Relaxed crystal structures

Nb2MoO6 (P42/mnm), relaxed in r2SCAN+rVV10:
{"group": "P4_2/mnm", "cell": {"a": 4.905, "c": 8.694}, "sites": [["Mo", "2a", 0, 0, 0], ["Nb", "4e", 0, 0, 0.3223], ["O", "4f", 0.3053, 0.3053, 0], ["O", "8j", 0.286, 0.286, 0.3317]]}

MgNb2O6 (P42/mnm), no spin, relaxed in r2SCAN+rVV10:
{"group": "P4_2/mnm", "cell": {"a": 4.714, "c": 9.173}, "sites": [["Mg", "2a", 0, 0, 0], ["Nb", "4e", 0, 0, 0.3324], ["O", "4f", 0.31, 0.31, 0], ["O", "8j", 0.2981, 0.2981, 0.3252]]}

CdZr(AsO4)2 (I-4m2), relaxed in r2SCAN+rVV10:
{"group": "I-4m2", "cell": {"a": 6.873, "c": 6.164}, "sites": [["Cd", "2a", 0, 0, 0], ["Zr", "2c", 0, 0.5, 0.25], ["As", "2b", 0, 0, 0.5], ["As", "2d", 0, 0.5, 0.75], ["O", "8i", 0.1927, 0, 0.6695], ["O", "8i", 0.3216, 0, 0.0616]]}

CdZr(AsO4)2 (C2/m), relaxed in r2SCAN+rVV10:
{"group": "C2/m", "cell": {"a": 8.373, "b": 5.635, "c": 6.954, "beta": 92.03}, "sites": [["Cd", "2a", 0, 0, 0], ["Zr", "2c", 0, 0, 0.5], ["As", "4i", 0.3532, 0, 0.2522], ["O", "4i", 0.2374, 0, 0.4451], ["O", "4i", 0.2601, 0, 0.0393], ["O", "8j", 0.0284, 0.2539, 0.7233]]}

CdZr(AsO4)2 (I-4m2), relaxed in r2SCAN:
{"group": "I-4m2", "cell": {"a": 6.902, "c": 6.169}, "sites": [["Cd", "2a", 0, 0, 0], ["Zr", "2c", 0, 0.5, 0.25], ["As", "2b", 0, 0, 0.5], ["As", "2d", 0, 0.5, 0.75], ["O", "8i", 0.1922, 0, 0.6693], ["O", "8i", 0.3224, 0, 0.0614]]}

CdZr(AsO4)2 (C2/m), relaxed in r2SCAN:
{"group": "C2/m", "cell": {"a": 8.497, "b": 5.635, "c": 7.031, "beta": 92.71}, "sites": [["Cd", "2a", 0, 0, 0], ["Zr", "2c", 0, 0, 0.5], ["As", "4i", 0.3485, 0, 0.255], ["O", "4i", 0.2329, 0, 0.4428], ["O", "4i", 0.2544, 0, 0.0445], ["O", "8j", 0.034, 0.2544, 0.7208]]}
